Relaxed structures from a DFT study of an adatom of Se on free-standing monolayer WSe2 (2H) under 4% biaxial tension

They can include metastable forms and reference structures, such as a clean host or a free molecule. Learned potentials proposed many of the starting structures, and made any amorphous part.

A slab (Se73W36, charge +2), relaxed in r2SCAN+rVV10:
109
Lattice="20.5869 0 0 -10.2934 17.8287 0 0 0 19" pbc="T T F"
Se 3.439 1.984 7.241
Se 6.867 1.989 7.198
Se 10.295 1.984 7.172
Se 13.723 1.981 7.184
Se 17.151 1.966 7.23
Se 1.729 4.95 7.231
Se 15.432 4.947 7.182
Se -1.723 4.956 7.216
Se 5.157 4.951 7.197
Se 8.582 4.954 7.17
Se 12.007 4.952 7.166
Se -3.435 7.928 7.17
Se 0.003 7.916 7.192
Se 3.439 7.927 7.18
Se 6.866 7.923 7.172
Se 10.293 7.921 7.166
Se 13.72 7.92 7.163
Se -5.145 10.89 7.17
Se -1.715 10.896 7.173
Se 1.718 10.895 7.175
Se 5.149 10.897 7.177
Se 8.578 10.892 7.183
Se 12.001 10.89 7.181
Se -6.861 13.858 7.215
Se -3.436 13.873 7.192
Se 0.001 13.869 7.176
Se 3.434 13.868 7.185
Se 6.862 13.87 7.213
Se 10.279 13.869 7.229
Se -1.709 16.843 7.181
Se 1.719 16.839 7.178
Se 5.151 16.837 7.214
Se -5.144 16.851 7.233
Se 0.013 1.949 7.407
Se -8.6 16.866 7.408
Se 8.662 16.886 7.397
W 6.896 0.01 8.824
W 10.3 0.005 8.8
W 13.71 0.004 8.814
W 5.171 2.985 8.844
W 8.592 2.981 8.803
W 12.005 2.977 8.796
W 15.419 2.977 8.825
W 6.878 5.949 8.802
W 10.296 5.943 8.791
W 13.715 5.946 8.793
W 0.002 5.958 8.839
W 3.458 5.967 8.822
W 17.132 5.965 8.809
W -1.72 8.918 8.799
W 1.722 8.919 8.803
W 5.155 8.917 8.799
W 8.581 8.907 8.796
W 12.008 8.904 8.793
W 15.433 8.91 8.79
W -3.43 11.879 8.799
W 0.001 11.886 8.796
W 3.431 11.883 8.801
W 6.859 11.871 8.813
W 10.288 11.863 8.823
W 13.732 11.854 8.808
W -5.132 14.85 8.839
W 5.134 14.849 8.828
W -1.708 14.86 8.804
W 1.714 14.857 8.802
W 17.107 0 8.877
W 3.507 0.05 8.909
W 1.803 3.014 8.907
W 18.78 3.032 8.887
W 12.019 14.749 8.885
W 8.552 14.812 8.875
W 0.071 0.043 9.168
Se 6.906 1.996 10.446
Se 10.301 1.986 10.423
Se 13.695 1.988 10.435
Se 5.182 4.983 10.445
Se 8.594 4.961 10.424
Se 12.004 4.958 10.418
Se 15.412 4.973 10.431
Se -3.446 7.946 10.424
Se 6.871 7.927 10.423
Se 10.296 7.916 10.417
Se 13.719 7.921 10.417
Se 0 7.954 10.435
Se 3.446 7.952 10.433
Se -5.135 10.872 10.423
Se -1.713 10.896 10.421
Se 1.714 10.899 10.423
Se 5.141 10.886 10.428
Se 8.57 10.866 10.434
Se 12.013 10.861 10.43
Se -3.405 13.851 10.435
Se 0.003 13.863 10.423
Se 3.411 13.855 10.434
Se -1.684 16.837 10.434
Se 1.705 16.836 10.429
Se 3.509 2.025 10.531
Se 17.08 2 10.495
Se -0.03 2.319 10.51
Se -1.764 5.048 10.467
Se 1.763 5.041 10.477
Se -6.804 13.778 10.467
Se 6.818 13.818 10.465
Se 10.274 13.791 10.493
Se -8.308 16.64 10.516
Se 8.43 16.749 10.515
Se -5.05 16.834 10.478
Se 5.084 16.823 10.465
Se 0.567 0.352 11.837

A slab (Se73W36, charge +2), relaxed in r2SCAN+rVV10:
109
Lattice="20.5869 0 0 -10.2934 17.8287 0 0 0 19" pbc="T T F"
Se 10.294 1.981 7.145
Se 8.583 4.948 7.133
Se 12.005 4.948 7.133
Se -3.441 7.935 7.127
Se 0 7.92 7.146
Se 3.442 7.934 7.126
Se 6.869 7.918 7.123
Se 10.294 7.917 7.123
Se 13.719 7.919 7.123
Se -5.146 10.896 7.129
Se -1.715 10.901 7.129
Se 1.716 10.901 7.129
Se 5.146 10.896 7.129
Se 8.582 10.889 7.131
Se 12.006 10.889 7.131
Se -3.431 13.875 7.149
Se 0.001 13.875 7.141
Se 3.432 13.875 7.149
Se 3.448 1.965 7.203
Se 6.866 1.98 7.165
Se 13.721 1.98 7.165
Se 17.139 1.966 7.203
Se 5.162 4.944 7.154
Se 15.426 4.944 7.154
Se -1.735 4.966 7.172
Se 1.735 4.966 7.172
Se -6.845 13.862 7.163
Se 6.846 13.862 7.163
Se 10.295 13.874 7.189
Se -5.161 16.849 7.204
Se -1.717 16.844 7.152
Se 1.718 16.844 7.152
Se 5.162 16.85 7.204
Se 0 1.959 7.371
Se -8.644 16.883 7.384
Se 8.644 16.882 7.385
W 5.157 8.915 8.748
W 8.579 8.907 8.748
W 12.009 8.907 8.748
W 15.43 8.916 8.748
W 6.883 0.006 8.795
W 10.294 0.002 8.773
W 13.705 0.006 8.795
W 1.841 3.045 8.847
W 5.17 2.977 8.806
W 8.587 2.978 8.77
W 12.001 2.978 8.771
W 15.418 2.977 8.806
W 18.746 3.045 8.846
W 6.878 5.949 8.759
W 10.294 5.942 8.753
W 13.71 5.949 8.759
W 0 5.959 8.791
W 3.46 5.977 8.769
W 17.128 5.977 8.769
W -1.724 8.924 8.754
W 1.725 8.924 8.754
W -3.428 11.884 8.758
W 0.001 11.886 8.755
W 3.429 11.884 8.757
W 6.859 11.863 8.762
W 10.294 11.86 8.77
W 13.728 11.864 8.763
W -5.132 14.844 8.797
W 5.133 14.844 8.797
W 8.535 14.773 8.829
W 12.053 14.775 8.829
W -1.712 14.859 8.77
W 1.713 14.859 8.77
W 3.471 0.013 8.879
W 17.116 0.015 8.88
W -0.002 0.049 9.174
Se 6.9 1.991 10.413
Se 10.294 1.986 10.395
Se 13.688 1.992 10.413
Se 0 2.354 10.377
Se 5.178 4.984 10.399
Se 8.589 4.963 10.386
Se 11.998 4.963 10.386
Se 15.41 4.984 10.399
Se -1.77 5.065 10.426
Se 1.771 5.066 10.426
Se 6.871 7.928 10.376
Se 10.294 7.92 10.372
Se 13.716 7.928 10.377
Se -3.449 7.958 10.383
Se 0 7.958 10.384
Se 3.45 7.958 10.383
Se -5.141 10.881 10.379
Se -1.714 10.898 10.379
Se 1.715 10.898 10.379
Se 5.142 10.88 10.379
Se 8.576 10.865 10.384
Se 12.012 10.865 10.384
Se -6.807 13.79 10.427
Se -3.408 13.849 10.399
Se 3.409 13.849 10.399
Se 6.807 13.789 10.427
Se 10.294 13.792 10.436
Se 0.001 13.86 10.387
Se -5.079 16.821 10.444
Se -1.697 16.833 10.404
Se 1.697 16.833 10.404
Se 5.079 16.822 10.445
Se 3.506 2.011 10.487
Se 17.082 2.012 10.487
Se 8.397 16.649 10.501
Se -8.4 16.653 10.5
Se -0.016 0.634 11.877

A slab (Se73W36, charge +2, net moment 2 μB), relaxed in r2SCAN+rVV10:
109
Lattice="20.5869 0 0 -10.2934 17.8287 0 0 0 19" pbc="T T F"
Se 5.146 4.927 7.348
Se 8.579 4.919 7.343
Se 12.012 4.927 7.349
Se 3.423 7.924 7.338
Se 6.859 7.894 7.333
Se 10.299 7.894 7.334
Se 13.734 7.925 7.34
Se 3.427 1.951 7.418
Se 6.859 1.957 7.381
Se 10.299 1.957 7.381
Se 13.731 1.95 7.419
Se -1.715 4.963 7.395
Se 1.717 4.971 7.357
Se 15.44 4.971 7.359
Se -3.429 7.946 7.356
Se -0.002 7.946 7.356
Se -5.147 10.92 7.379
Se -1.715 10.923 7.377
Se 1.717 10.92 7.377
Se 5.129 10.88 7.369
Se 8.579 10.861 7.366
Se 12.027 10.881 7.37
Se -3.442 13.888 7.407
Se 0.011 13.888 7.407
Se -5.175 16.839 7.436
Se -1.714 16.837 7.408
Se 1.746 16.839 7.436
Se -0.002 1.986 7.488
Se 17.159 1.986 7.489
Se -6.901 13.899 7.466
Se 3.47 13.899 7.464
Se 6.878 13.852 7.519
Se 10.278 13.854 7.521
Se -8.646 16.86 7.544
Se 5.218 16.86 7.545
Se 8.579 16.764 7.88
W 6.861 0.001 9.029
W 10.297 0.001 9.029
W 1.755 3.042 9.022
W 5.157 2.971 9
W 8.579 2.958 8.988
W 12.001 2.971 9.001
W 15.402 3.042 9.024
W 6.865 5.92 8.959
W 10.293 5.92 8.959
W -3.439 5.981 8.989
W 0.01 5.981 8.988
W 3.442 5.953 8.965
W 13.715 5.953 8.966
W -5.148 8.923 8.977
W -1.715 8.933 8.982
W 1.718 8.923 8.976
W 5.142 8.88 8.963
W 8.579 8.861 8.962
W 12.015 8.881 8.965
W 6.846 11.782 9.02
W 10.311 11.784 9.021
W -3.431 11.896 9.008
W 0.001 11.896 9.007
W 3.427 11.868 9.02
W 13.73 11.869 9.021
W -1.715 14.859 9.028
W 3.43 0 9.09
W 13.729 -0.001 9.091
W -1.715 3.04 9.075
W -5.142 14.864 9.053
W 1.712 14.863 9.053
W 5.16 14.854 9.144
W 11.996 14.856 9.145
W 0.051 0.139 9.24
W 17.11 0.139 9.24
W 8.576 14.591 9.283
Se 6.872 1.994 10.628
Se 10.286 1.994 10.628
Se 8.579 4.947 10.589
Se 1.746 5.032 10.616
Se 5.157 4.964 10.595
Se 12.001 4.964 10.596
Se 15.412 5.032 10.617
Se -1.714 5.051 10.637
Se 3.433 7.917 10.59
Se 6.861 7.883 10.581
Se 10.296 7.883 10.582
Se 13.724 7.918 10.592
Se -3.434 7.955 10.604
Se 0.005 7.954 10.604
Se 5.118 10.803 10.621
Se 8.578 10.778 10.625
Se 12.038 10.804 10.623
Se -5.137 10.881 10.624
Se -1.715 10.897 10.619
Se 1.707 10.88 10.623
Se -1.715 16.842 10.647
Se 3.463 2.027 10.655
Se 13.695 2.026 10.656
Se 0.102 2.226 10.725
Se 17.056 2.225 10.726
Se 6.721 13.61 10.743
Se 10.432 13.614 10.744
Se -6.824 13.833 10.683
Se 3.393 13.832 10.682
Se -3.419 13.859 10.651
Se -0.011 13.858 10.651
Se -5.121 16.844 10.678
Se 1.692 16.843 10.678
Se -8.542 16.856 10.776
Se 5.115 16.855 10.775
Se 8.583 17.815 11.188
Se 8.568 15.583 11.667

A slab (Se73W36, charge +2), relaxed in r2SCAN+rVV10:
109
Lattice="20.5869 0 0 -10.2934 17.8287 0 0 0 19" pbc="T T F"
Se 6.858 1.954 7.341
Se 10.299 1.955 7.34
Se 5.146 4.926 7.305
Se 8.58 4.918 7.301
Se 12.013 4.927 7.305
Se 1.717 4.972 7.315
Se 15.441 4.98 7.313
Se -0.004 7.948 7.315
Se 3.42 7.923 7.296
Se 6.859 7.893 7.29
Se 10.3 7.897 7.292
Se 13.736 7.93 7.297
Se -3.429 7.951 7.313
Se -5.149 10.926 7.339
Se -1.718 10.926 7.339
Se 1.712 10.919 7.339
Se 5.121 10.877 7.328
Se 8.585 10.865 7.334
Se 12.032 10.884 7.331
Se 3.428 1.948 7.38
Se 13.735 1.948 7.378
Se 0.002 1.994 7.442
Se 17.161 1.999 7.444
Se -1.713 4.964 7.355
Se -6.906 13.903 7.433
Se -3.448 13.89 7.373
Se 0.008 13.888 7.37
Se 3.468 13.895 7.43
Se -5.178 16.838 7.403
Se -1.715 16.835 7.371
Se 1.746 16.835 7.399
Se 6.884 13.85 7.501
Se 10.271 13.863 7.513
Se -8.643 16.853 7.51
Se 5.218 16.852 7.506
Se 8.591 16.762 7.893
W 8.579 2.958 8.945
W 6.866 5.92 8.914
W 10.296 5.923 8.913
W -3.439 5.985 8.944
W 0.011 5.984 8.945
W 3.441 5.953 8.921
W 13.714 5.957 8.92
W -5.147 8.928 8.935
W -1.718 8.934 8.941
W 1.717 8.921 8.934
W 5.14 8.88 8.919
W 8.578 8.86 8.918
W 12.018 8.882 8.922
W 6.863 -0.002 8.991
W 10.298 0.001 8.989
W -1.716 3.04 9.034
W 1.757 3.043 8.98
W 5.158 2.972 8.959
W 12.005 2.97 8.955
W 15.405 3.053 8.976
W 6.837 11.77 8.981
W 10.33 11.787 8.985
W -3.433 11.895 8.97
W -0.002 11.897 8.969
W 3.422 11.864 8.981
W 13.725 11.868 8.985
W -5.145 14.866 9.021
W -1.719 14.857 8.991
W 1.71 14.859 9.016
W 3.439 17.823 9.049
W 5.161 14.845 9.111
W 12.002 14.843 9.123
W -6.867 17.825 9.055
W 0.084 0.162 9.206
W 17.1 0.158 9.194
W 8.567 14.586 9.289
Se 8.581 4.948 10.543
Se 12.002 4.965 10.549
Se 3.433 7.915 10.546
Se 6.862 7.882 10.536
Se 10.298 7.883 10.538
Se 13.725 7.918 10.547
Se 3.464 2.028 10.614
Se 6.873 1.995 10.586
Se 10.289 1.996 10.583
Se 13.7 2.028 10.608
Se 1.747 5.034 10.572
Se 5.158 4.965 10.551
Se 15.41 5.039 10.572
Se -1.715 5.052 10.591
Se -3.436 7.956 10.562
Se 0.003 7.955 10.561
Se 5.112 10.796 10.581
Se 8.585 10.777 10.581
Se 12.045 10.799 10.591
Se -5.138 10.88 10.585
Se -1.718 10.896 10.579
Se 1.702 10.876 10.582
Se 3.392 13.828 10.642
Se -3.421 13.858 10.614
Se -0.014 13.857 10.613
Se -5.12 16.846 10.643
Se -1.713 16.842 10.607
Se 1.695 16.843 10.636
Se 0.107 2.228 10.688
Se 17.051 2.233 10.683
Se 6.725 13.591 10.706
Se 10.429 13.603 10.725
Se -6.82 13.827 10.656
Se -8.536 16.853 10.747
Se 5.124 16.853 10.731
Se 8.577 17.799 11.106
Se 8.519 15.603 11.71

A slab (Se73W36, charge +2), relaxed in r2SCAN+rVV10:
109
Lattice="20.5869 0 0 -10.2934 17.8287 0 0 0 19" pbc="T T F"
Se 3.454 1.978 6.813
Se 6.869 1.981 6.834
Se 10.294 1.981 6.84
Se 13.718 1.981 6.834
Se 17.132 1.978 6.811
Se -1.723 4.976 6.814
Se 1.724 4.976 6.815
Se 5.15 4.956 6.836
Se 8.58 4.953 6.837
Se 12.007 4.954 6.836
Se 15.438 4.956 6.836
Se -3.434 7.933 6.833
Se 0 7.928 6.84
Se 3.434 7.933 6.834
Se 6.863 7.926 6.836
Se 10.294 7.926 6.838
Se 13.724 7.926 6.836
Se -5.146 10.898 6.839
Se -1.715 10.898 6.839
Se 1.715 10.898 6.839
Se 5.146 10.898 6.839
Se 8.578 10.895 6.836
Se 12.01 10.895 6.835
Se -6.856 13.861 6.832
Se -3.43 13.867 6.839
Se 0 13.868 6.843
Se 3.431 13.867 6.839
Se 6.857 13.862 6.833
Se 10.294 13.865 6.835
Se -8.562 16.82 6.809
Se -5.145 16.839 6.839
Se -1.714 16.838 6.84
Se 1.715 16.839 6.84
Se 5.146 16.839 6.839
Se 8.563 16.819 6.808
Se 0.001 1.984 6.872
W 3.419 0.003 8.447
W 17.169 0.005 8.446
W 1.776 3.005 8.428
W 15.436 2.968 8.45
W 18.811 3.005 8.425
W -0.001 5.937 8.448
W -3.426 5.952 8.449
W 3.427 5.952 8.45
W -8.568 14.857 8.448
W 8.569 14.857 8.448
W 10.293 17.761 8.42
W 6.866 0.003 8.456
W 10.293 0.002 8.459
W 13.722 0.002 8.456
W 5.151 2.968 8.45
W 8.577 2.973 8.456
W 12.011 2.973 8.456
W 6.866 5.945 8.454
W 10.293 5.945 8.456
W 13.721 5.945 8.454
W -5.148 8.917 8.456
W -1.721 8.916 8.456
W 1.721 8.916 8.456
W 5.148 8.917 8.456
W 8.577 8.915 8.455
W 12.011 8.916 8.455
W -6.864 11.886 8.455
W -3.428 11.887 8.458
W 0 11.887 8.459
W 3.429 11.887 8.458
W 6.865 11.887 8.456
W 10.293 11.884 8.453
W -5.148 14.856 8.455
W -1.718 14.858 8.459
W 1.719 14.859 8.459
W 5.148 14.857 8.455
Se -0.002 1.975 9.962
Se 3.433 1.986 10.07
Se 6.863 1.983 10.074
Se 10.294 1.984 10.075
Se 13.725 1.983 10.074
Se 17.155 1.987 10.069
Se -1.723 4.953 10.071
Se 1.722 4.954 10.071
Se 5.146 4.954 10.067
Se 8.578 4.955 10.074
Se 12.009 4.955 10.074
Se 15.442 4.955 10.066
Se -3.433 7.926 10.075
Se 0 7.918 10.068
Se 3.433 7.926 10.075
Se 6.863 7.925 10.074
Se 10.294 7.926 10.073
Se 13.724 7.924 10.074
Se -5.148 10.897 10.074
Se -1.715 10.895 10.077
Se 1.716 10.895 10.077
Se 5.148 10.897 10.074
Se 8.58 10.896 10.074
Se 12.008 10.896 10.074
Se -6.862 13.867 10.074
Se -3.433 13.869 10.077
Se 0 13.868 10.076
Se 3.434 13.869 10.077
Se 6.863 13.867 10.074
Se 10.294 13.869 10.064
Se -8.586 16.834 10.07
Se -5.156 16.843 10.067
Se -1.717 16.84 10.077
Se 1.718 16.84 10.077
Se 5.157 16.844 10.067
Se 8.586 16.835 10.069
Se -0.006 1.959 12.192

A slab (Se73W36), relaxed in r2SCAN+rVV10:
109
Lattice="20.5869 0 0 -10.2934 17.8287 0 0 0 19" pbc="T T F"
Se 0.008 2.002 6.807
Se 3.434 1.982 6.828
Se 6.864 1.981 6.826
Se 10.292 1.981 6.826
Se 13.723 1.982 6.828
Se 17.149 2.002 6.807
Se -1.715 4.954 6.831
Se 1.718 4.959 6.825
Se 5.148 4.953 6.826
Se 8.578 4.952 6.828
Se 12.009 4.953 6.826
Se 15.439 4.959 6.825
Se -3.43 7.925 6.829
Se 0 7.925 6.829
Se 3.43 7.924 6.829
Se 6.862 7.922 6.826
Se 10.294 7.923 6.826
Se 13.726 7.924 6.829
Se -5.145 10.895 6.829
Se -1.715 10.895 6.832
Se 1.714 10.895 6.829
Se 5.142 10.89 6.825
Se 8.578 10.893 6.828
Se 12.015 10.89 6.825
Se 6.848 13.85 6.807
Se 10.308 13.85 6.807
Se -6.861 13.866 6.831
Se -3.43 13.865 6.829
Se -0.001 13.865 6.829
Se 3.43 13.866 6.831
Se -8.556 16.834 6.807
Se -5.139 16.836 6.825
Se -1.715 16.837 6.829
Se 1.709 16.836 6.825
Se 5.125 16.834 6.807
Se 8.578 16.838 6.865
W 0.059 0.034 8.425
W 6.863 0.001 8.448
W 10.293 0.001 8.448
W 17.097 0.034 8.425
W 1.712 2.979 8.444
W 5.15 2.973 8.446
W 8.578 2.97 8.448
W 12.006 2.973 8.446
W 15.445 2.979 8.444
W 18.872 2.962 8.443
W -3.434 5.945 8.449
W 0.004 5.945 8.449
W 3.433 5.942 8.448
W 6.862 5.943 8.448
W 10.295 5.943 8.448
W 13.724 5.942 8.448
W 5.148 8.913 8.448
W 8.578 8.911 8.446
W 12.009 8.913 8.448
W -6.862 11.882 8.449
W 3.431 11.882 8.449
W 6.854 11.885 8.444
W 10.303 11.885 8.444
W 8.578 14.789 8.425
W -5.143 14.859 8.449
W 1.712 14.859 8.449
W 5.155 14.862 8.443
W 12.001 14.862 8.443
W -6.857 17.821 8.444
W 3.427 17.821 8.444
W -5.145 8.915 8.45
W -1.715 8.913 8.451
W 1.715 8.915 8.45
W -3.432 11.886 8.451
W 0.001 11.886 8.451
W -1.715 14.855 8.45
Se 8.578 16.838 9.956
Se 0.007 1.982 10.068
Se 3.431 1.981 10.062
Se 6.863 1.982 10.069
Se 10.294 1.982 10.069
Se 13.725 1.981 10.062
Se 17.149 1.982 10.068
Se -1.715 4.946 10.064
Se 1.718 4.954 10.07
Se 5.148 4.952 10.069
Se 8.578 4.952 10.068
Se 12.009 4.952 10.069
Se 15.439 4.954 10.07
Se -3.431 7.923 10.072
Se 0 7.923 10.072
Se 3.432 7.923 10.069
Se 6.863 7.923 10.069
Se 10.293 7.923 10.069
Se 13.724 7.923 10.069
Se -5.147 10.895 10.072
Se -1.715 10.895 10.071
Se 1.716 10.895 10.072
Se 5.146 10.893 10.07
Se 8.578 10.896 10.062
Se 12.01 10.893 10.07
Se -6.867 13.87 10.064
Se -3.431 13.867 10.072
Se 0.001 13.867 10.072
Se 3.437 13.869 10.064
Se 6.865 13.86 10.068
Se 10.291 13.86 10.068
Se -8.573 16.844 10.068
Se -5.144 16.838 10.07
Se -1.715 16.839 10.069
Se 1.713 16.838 10.07
Se 5.142 16.844 10.068
Se 8.578 16.838 12.193

A slab (Se73W36, charge +1, net moment 1 μB), relaxed in r2SCAN+rVV10:
109
Lattice="20.5869 0 0 -10.2934 17.8287 0 0 0 19" pbc="T T F"
Se 3.454 1.977 6.81
Se 6.87 1.98 6.831
Se 10.294 1.98 6.837
Se 13.717 1.98 6.831
Se 17.133 1.977 6.809
Se -1.723 4.975 6.809
Se 1.724 4.975 6.81
Se 5.149 4.954 6.834
Se 8.579 4.953 6.833
Se 12.008 4.953 6.833
Se 15.438 4.954 6.834
Se -3.433 7.932 6.831
Se 0 7.926 6.837
Se 3.434 7.932 6.831
Se 6.863 7.926 6.833
Se 10.294 7.924 6.835
Se 13.724 7.925 6.833
Se -5.145 10.897 6.837
Se -1.715 10.898 6.836
Se 1.715 10.898 6.836
Se 5.146 10.897 6.837
Se 8.578 10.895 6.833
Se 12.01 10.895 6.833
Se -6.857 13.862 6.831
Se -3.429 13.867 6.836
Se 0 13.868 6.84
Se 3.43 13.867 6.836
Se 6.857 13.862 6.831
Se 10.294 13.865 6.833
Se -8.562 16.821 6.81
Se -5.145 16.838 6.837
Se -1.714 16.838 6.836
Se 1.715 16.838 6.836
Se 5.146 16.838 6.837
Se 8.563 16.821 6.81
Se 0 1.981 6.867
W 3.422 0.005 8.446
W 17.165 0.006 8.446
W 1.774 3.006 8.424
W 5.151 2.965 8.448
W 15.436 2.965 8.448
W 18.813 3.006 8.424
W 0 5.933 8.446
W -3.426 5.951 8.448
W 3.427 5.951 8.448
W -8.569 14.858 8.448
W 8.57 14.858 8.448
W 10.294 17.761 8.424
W 6.866 0.003 8.454
W 10.294 -0.001 8.457
W 13.722 0.003 8.454
W 8.578 2.973 8.454
W 12.009 2.973 8.454
W 6.865 5.945 8.452
W 10.294 5.943 8.454
W 13.722 5.945 8.452
W -5.147 8.915 8.454
W -1.719 8.916 8.454
W 1.719 8.917 8.454
W 5.148 8.915 8.454
W 8.577 8.915 8.454
W 12.01 8.915 8.453
W -6.863 11.886 8.454
W -3.429 11.887 8.457
W 0 11.885 8.457
W 3.43 11.887 8.457
W 6.864 11.886 8.454
W 10.294 11.883 8.452
W -5.147 14.854 8.454
W -1.716 14.859 8.457
W 1.717 14.859 8.457
W 5.147 14.854 8.454
Se 0 1.981 9.96
Se 3.433 1.988 10.07
Se 6.864 1.982 10.074
Se 10.294 1.983 10.073
Se 13.724 1.982 10.074
Se 17.155 1.988 10.07
Se -1.721 4.951 10.07
Se 1.722 4.951 10.07
Se 5.146 4.952 10.065
Se 8.578 4.954 10.073
Se 12.01 4.954 10.073
Se 15.442 4.952 10.065
Se -3.432 7.925 10.074
Se 0 7.916 10.067
Se 3.433 7.925 10.074
Se 6.863 7.924 10.073
Se 10.294 7.925 10.072
Se 13.724 7.924 10.073
Se -5.147 10.896 10.073
Se -1.715 10.895 10.076
Se 1.716 10.895 10.076
Se 5.148 10.896 10.073
Se 8.579 10.896 10.073
Se 12.009 10.896 10.073
Se -6.862 13.866 10.074
Se -3.432 13.868 10.076
Se 0 13.868 10.076
Se 3.433 13.868 10.076
Se 6.863 13.866 10.074
Se 10.294 13.869 10.065
Se -8.582 16.834 10.07
Se -5.154 16.843 10.067
Se -1.717 16.84 10.076
Se 1.717 16.84 10.076
Se 5.155 16.843 10.067
Se 8.583 16.835 10.07
Se -0.003 1.982 12.191

A slab (Se73W36), relaxed in HSE06:
109
Lattice="20.5122 0 0 -10.2561 17.7641 0 0 0 19" pbc="T T F"
Se 0.007 1.992 6.804
Se 3.42 1.975 6.822
Se 6.838 1.974 6.819
Se 10.255 1.974 6.819
Se 13.673 1.975 6.822
Se 17.086 1.992 6.804
Se -1.709 4.934 6.825
Se 1.711 4.941 6.818
Se 5.129 4.935 6.819
Se 8.547 4.934 6.82
Se 11.965 4.935 6.819
Se 15.383 4.941 6.818
Se -3.418 7.896 6.821
Se 0 7.896 6.821
Se 3.418 7.896 6.822
Se 6.837 7.894 6.819
Se 10.257 7.894 6.819
Se 13.676 7.896 6.822
Se -5.127 10.856 6.822
Se -1.709 10.856 6.824
Se 1.708 10.855 6.821
Se 5.123 10.851 6.817
Se 8.547 10.854 6.822
Se 11.971 10.851 6.818
Se -6.838 13.816 6.825
Se -3.418 13.815 6.821
Se -0.001 13.815 6.821
Se 3.419 13.817 6.825
Se 6.826 13.801 6.803
Se 10.268 13.801 6.804
Se -8.527 16.774 6.804
Se -5.121 16.775 6.818
Se -1.709 16.776 6.822
Se 1.703 16.775 6.817
Se 5.108 16.774 6.803
Se 8.547 16.777 6.861
W 0.055 0.031 8.421
W 6.838 0.001 8.437
W 10.256 0.001 8.437
W 17.039 0.031 8.421
W 1.705 2.969 8.434
W 5.131 2.962 8.436
W 8.547 2.959 8.436
W 11.962 2.962 8.436
W 15.388 2.969 8.434
W 18.803 2.95 8.435
W 0.004 5.923 8.438
W 3.42 5.921 8.437
W 6.837 5.922 8.436
W 10.257 5.922 8.436
W 13.674 5.921 8.437
W 17.09 5.923 8.438
W -5.126 8.883 8.439
W -1.709 8.881 8.44
W 1.708 8.883 8.439
W 5.129 8.881 8.437
W 8.547 8.879 8.436
W 11.965 8.881 8.437
W -6.837 11.839 8.438
W -3.42 11.843 8.44
W 0.001 11.843 8.44
W 3.419 11.839 8.438
W 6.828 11.842 8.434
W 10.266 11.842 8.435
W 8.547 14.741 8.422
W -5.124 14.805 8.438
W -1.709 14.801 8.439
W 1.706 14.805 8.438
W 5.137 14.808 8.434
W 11.957 14.808 8.435
W -6.832 17.756 8.434
W 3.414 17.756 8.434
Se 3.419 1.974 10.048
Se 13.675 1.974 10.048
Se 8.547 10.856 10.048
Se 3.423 13.819 10.05
Se 8.547 16.777 9.954
Se 0.008 1.977 10.057
Se 6.838 1.974 10.054
Se 10.256 1.974 10.054
Se 17.085 1.977 10.057
Se -1.709 4.929 10.05
Se 1.711 4.937 10.056
Se 5.129 4.934 10.054
Se 8.547 4.934 10.053
Se 11.965 4.934 10.054
Se 15.382 4.937 10.056
Se -3.418 7.895 10.057
Se 0 7.895 10.057
Se 3.419 7.895 10.054
Se 6.838 7.895 10.054
Se 10.256 7.895 10.055
Se 13.675 7.895 10.054
Se -5.128 10.856 10.057
Se -1.709 10.856 10.056
Se 1.71 10.856 10.057
Se 5.127 10.853 10.056
Se 11.967 10.853 10.056
Se -6.842 13.819 10.05
Se -3.419 13.817 10.057
Se 0 13.816 10.057
Se 6.838 13.808 10.057
Se 10.255 13.808 10.057
Se -8.539 16.782 10.057
Se -5.124 16.777 10.056
Se -1.709 16.778 10.054
Se 1.706 16.777 10.056
Se 5.121 16.782 10.056
Se 8.547 16.778 12.197
